Relaxed surfaces of Lu2RuAl3 (P63/mmc)

Miller indices refer to the conventional cell with roughly a = 5.4 Å, c = 8.7 Å. A slab's termination, or an adsorbate's site, needn't be the most stable one. Unless it was free, the lattice is the bulk crystal's, which may come from another functional.

A (10-10) slab (18 Al, 12 Lu and 6 Ru atoms), relaxed in r2SCAN:
36
Lattice="5.3884 0 0 0 8.6892 0 0 0 27.684" pbc="T T F"
Al 2.694 6.517 7.577
Lu 0 4.829 7.683
Lu 0 8.205 7.683
Al 1.37 2.172 8.417
Al 4.018 2.172 8.417
Ru 2.694 0.024 9.221
Ru 2.694 4.321 9.221
Al 1.37 6.517 9.899
Al 4.018 6.517 9.899
Al 2.694 2.172 10.706
Lu 0 0.473 10.755
Lu 0 3.872 10.755
Lu 2.694 4.82 12.266
Al 0 6.517 12.311
Lu 2.694 8.213 12.266
Al 1.324 2.172 13.098
Al 4.064 2.172 13.098
Ru 0 0 13.842
Ru 0 4.345 13.842
Al 1.324 6.517 14.586
Al 4.064 6.517 14.586
Lu 2.694 0.476 15.418
Al 0 2.172 15.373
Lu 2.694 3.869 15.418
Lu 0 4.817 16.929
Lu 0 8.216 16.929
Al 2.694 6.517 16.978
Al 1.37 2.172 17.785
Al 4.018 2.172 17.785
Ru 2.694 4.368 18.463
Ru 2.694 8.665 18.463
Al 1.37 6.517 19.267
Al 4.018 6.517 19.267
Lu 0 0.484 20.001
Lu 0 3.86 20.001
Al 2.694 2.172 20.107

A (21-30) slab (36 Al, 24 Lu and 12 Ru atoms), relaxed in r2SCAN:
72
Lattice="8.6892 0 0 0 14.2564 0 0 0 26.9404" pbc="T T F"
Al 6.517 10.859 7.87
Al 2.172 9.334 8.11
Lu 4.809 13.251 8.662
Lu 8.224 13.251 8.662
Al 2.172 11.757 8.908
Al 6.517 1.463 9.301
Ru 0.001 10.314 9.308
Ru 4.344 10.314 9.308
Al 6.517 8.821 9.424
Lu 0.466 7.342 9.617
Lu 3.878 7.342 9.617
Al 2.172 14.248 9.769
Lu 4.813 3.887 10.135
Lu 8.221 3.887 10.135
Al 6.517 11.233 10.446
Al 2.172 2.453 10.569
Al 2.172 9.816 10.675
Ru 0.023 0.965 10.916
Ru 4.322 0.965 10.916
Al 6.517 6.554 10.87
Al 2.172 5.102 11.125
Al 6.517 13.793 11.21
Lu 0.464 12.222 11.58
Lu 3.88 12.222 11.58
Al 6.517 2.03 11.902
Lu 4.812 9.208 12.045
Lu 8.222 9.208 12.045
Al 2.172 0.482 12.34
Al 2.172 7.614 12.251
Ru 0.002 6.106 12.374
Ru 4.342 6.106 12.374
Al 6.517 4.605 12.692
Lu 0.469 3.036 13.094
Lu 3.875 3.036 13.094
Al 6.517 11.759 13.119
Al 2.172 10.216 13.381
Al 6.517 7.096 13.559
Lu 4.814 0.019 13.847
Lu 8.22 0.019 13.847
Al 2.172 5.552 13.821
Al 2.172 12.706 14.248
Al 6.517 2.573 14.6
Ru 4.347 11.205 14.566
Ru 8.687 11.205 14.566
Al 6.517 9.697 14.69
Lu 0.467 8.104 14.896
Lu 3.878 8.104 14.896
Al 2.172 1.025 15.038
Lu 4.809 5.089 15.361
Lu 8.225 5.089 15.361
Al 2.172 3.519 15.731
Al 6.517 12.209 15.816
Ru 4.367 2.09 16.024
Ru 8.667 2.09 16.024
Al 2.172 10.758 16.07
Al 6.517 7.495 16.265
Al 6.517 0.602 16.372
Al 2.172 6.079 16.494
Lu 0.469 13.424 16.805
Lu 3.876 13.424 16.805
Al 6.517 3.063 17.172
Lu 4.811 9.97 17.324
Lu 8.223 9.97 17.324
Al 2.172 8.49 17.516
Al 2.172 1.592 17.64
Ru -0.001 6.998 17.633
Ru 4.345 6.998 17.633
Al 6.517 5.554 18.032
Lu 0.465 4.06 18.278
Lu 3.88 4.06 18.278
Al 6.517 7.977 18.83
Al 2.172 6.452 19.07

A (11-20) slab (24 Al, 16 Lu and 8 Ru atoms), relaxed in r2SCAN:
48
Lattice="8.6892 0 0 0 9.333 0 0 0 25.9636" pbc="T T F"
Al 2.172 3.931 7.789
Al 6.517 5.402 7.789
Lu 0.467 1.727 8.959
Lu 3.877 1.727 8.959
Al 6.517 3.169 9.027
Al 2.172 6.164 9.027
Lu 4.812 7.606 8.959
Lu 8.222 7.606 8.959
Ru 0 4.666 9.132
Ru 4.345 4.666 9.132
Al 6.517 0.719 10.103
Al 2.172 8.614 10.103
Al 2.172 3.941 10.41
Al 6.517 5.392 10.41
Ru 0 0 11.506
Ru 4.345 0 11.506
Al 2.172 1.525 11.613
Al 6.517 7.808 11.613
Lu 4.813 3.132 11.676
Lu 8.221 3.132 11.676
Lu 0.468 6.201 11.676
Lu 3.876 6.201 11.676
Al 6.517 0.789 12.833
Al 2.172 8.544 12.833
Al 2.172 3.877 13.131
Al 6.517 5.456 13.131
Lu 0.468 1.534 14.288
Lu 3.876 1.534 14.288
Lu 4.813 7.799 14.288
Lu 8.221 7.799 14.288
Al 6.517 3.142 14.351
Al 2.172 6.191 14.351
Ru 0 4.666 14.457
Ru 4.345 4.666 14.457
Al 6.517 0.725 15.554
Al 2.172 8.608 15.554
Al 2.172 3.947 15.86
Al 6.517 5.386 15.86
Ru 0 0 16.832
Ru 4.345 0 16.832
Al 2.172 1.497 16.937
Al 6.517 7.836 16.937
Lu 4.812 2.94 17.004
Lu 8.222 2.94 17.004
Lu 0.467 6.393 17.004
Lu 3.877 6.393 17.004
Al 6.517 0.736 18.174
Al 2.172 8.597 18.174

A (20-21) slab (30 Al, 20 Lu and 10 Ru atoms), relaxed in r2SCAN with the first 24 atoms held:
60
Lattice="5.3884 0 0 2.6942 17.994 0 0 0 26.541" pbc="T T F"
Ru 2.694 11.378 11.251
Lu 5.388 7.241 11.751
Lu 2.694 2.641 12.127
Al 2.694 8.884 12.161
Al 4.015 17.869 12.205
Al 6.762 17.869 12.205
Ru 2.694 15.574 12.378
Al 5.388 4.269 12.596
Lu 5.388 10.512 12.63
Al 4.015 13.278 12.551
Al 6.762 13.278 12.551
Lu 2.694 5.912 13.005
Ru 5.388 1.776 13.505
Lu 5.388 15.633 14.005
Lu 2.694 11.033 14.38
Al 2.694 17.276 14.414
Al 1.321 8.267 14.459
Al 4.068 8.267 14.459
Ru 5.388 5.971 14.632
Al 1.321 3.676 14.805
Al 4.068 3.676 14.805
Al 5.388 12.661 14.849
Lu 2.694 0.91 14.883
Lu 2.694 14.304 15.259
Al 1.383 1.057 7.749
Al 4.005 1.057 7.749
Lu 5.388 3.847 7.674
Al 2.694 5.51 8.002
Al 4.081 14.431 8.02
Al 6.696 14.431 8.02
Ru 5.388 16.701 8.191
Lu 2.694 11.698 8.323
Lu 5.388 7.102 8.517
Ru 2.694 2.967 9.038
Lu 2.694 16.804 9.287
Al 2.694 0.508 9.947
Al 4.05 9.449 9.963
Al 6.727 9.449 9.963
Lu 5.388 12.233 9.977
Ru 2.694 7.202 10.152
Al 1.375 4.911 10.259
Al 4.013 4.911 10.259
Al 2.694 13.893 10.347
Lu 5.388 2.113 10.389
Lu 5.388 15.554 10.718
Ru 5.388 10.201 15.729
Lu 2.694 6.075 16.202
Al 4.071 16.639 16.61
Al 6.706 16.639 16.61
Lu 5.388 1.362 16.798
Al 5.388 7.727 16.773
Ru 5.388 14.349 16.977
Lu 2.694 9.306 17.096
Al 4.056 12.055 17.074
Al 6.72 12.055 17.074
Al 2.694 3.129 17.242
Lu 5.388 4.789 17.323
Ru 2.694 0.568 17.623
Lu 2.694 14.494 18.365
Al 5.388 16.258 18.789
